Relaxed crystal structures

Ba3W2O9 (R-3c), relaxed in r2SCAN+rVV10:
{"group": "R-3c", "cell": {"a": 10.103, "c": 13.867}, "sites": [["Ba", "18e", 0.3298, 0, 0.25], ["W", "12c", 0, 0, 0.1443], ["O", "18e", 0.8541, 0, 0.25], ["O", "36f", -0.0014, 0.1613, 0.0886]]}

WO(SO4)2 (P21/c), relaxed in r2SCAN+rVV10:
{"group": "P2_1/c", "cell": {"a": 7.429, "b": 11.686, "c": 8.97, "beta": 124.24}, "sites": [["W", "4e", 0.1699, 0.1476, 0.2518], ["S", "4e", 0.0477, 0.6725, 0.0868], ["S", "4e", 0.3146, 0.5255, 0.6395], ["O", "4e", 0.0295, 0.7489, 0.7127], ["O", "4e", 0.059, 0.0683, 0.3919], ["O", "4e", 0.1152, 0.2124, 0.6032], ["O", "4e", 0.1481, 0.5925, 0.484], ["O", "4e", 0.2535, 0.5203, 0.7778], ["O", "4e", 0.2592, 0.6577, 0.1283], ["O", "4e", 0.2733, 0.1023, 0.0912], ["O", "4e", 0.4043, 0.1962, 0.4315], ["O", "4e", 0.4703, 0.0621, 0.7884]]}

WO(SO4)2 (P21/c), relaxed in r2SCAN+rVV10:
{"group": "P2_1/c", "cell": {"a": 6.18, "b": 12.377, "c": 8.791, "beta": 103.16}, "sites": [["W", "4e", 0.0315, 0.1374, 0.2527], ["S", "4e", 0.0806, 0.1161, 0.8697], ["S", "4e", 0.5622, 0.1058, 0.3345], ["O", "4e", 0.0895, 0.1252, 0.4476], ["O", "4e", -0.0315, 0.142, -0.0036], ["O", "4e", 0.0416, 0.9786, 0.2184], ["O", "4e", 0.0141, 0.294, 0.2472], ["O", "4e", 0.3134, 0.1018, 0.913], ["O", "4e", 0.6246, 0.1772, 0.4636], ["O", "4e", 0.5558, -0.0079, 0.353], ["O", "4e", 0.7149, 0.1296, 0.2158], ["O", "4e", 0.3358, 0.1438, 0.2306]]}

WO(SO4)2 (P21/c), relaxed in r2SCAN:
{"group": "P2_1/c", "cell": {"a": 7.7, "b": 12.155, "c": 9.149, "beta": 125.32}, "sites": [["W", "4e", 0.1685, 0.1473, 0.242], ["S", "4e", 0.0388, 0.6806, 0.1], ["S", "4e", 0.3067, 0.5261, 0.6432], ["O", "4e", 0.018, 0.7473, 0.7251], ["O", "4e", 0.0655, 0.0785, 0.3861], ["O", "4e", 0.1178, 0.2216, 0.5879], ["O", "4e", 0.1476, 0.5942, 0.4915], ["O", "4e", 0.2424, 0.5155, 0.7743], ["O", "4e", 0.2468, 0.6672, 0.147], ["O", "4e", 0.2649, 0.0955, 0.0864], ["O", "4e", 0.4026, 0.1933, 0.4172], ["O", "4e", 0.4813, 0.0607, 0.7756]]}
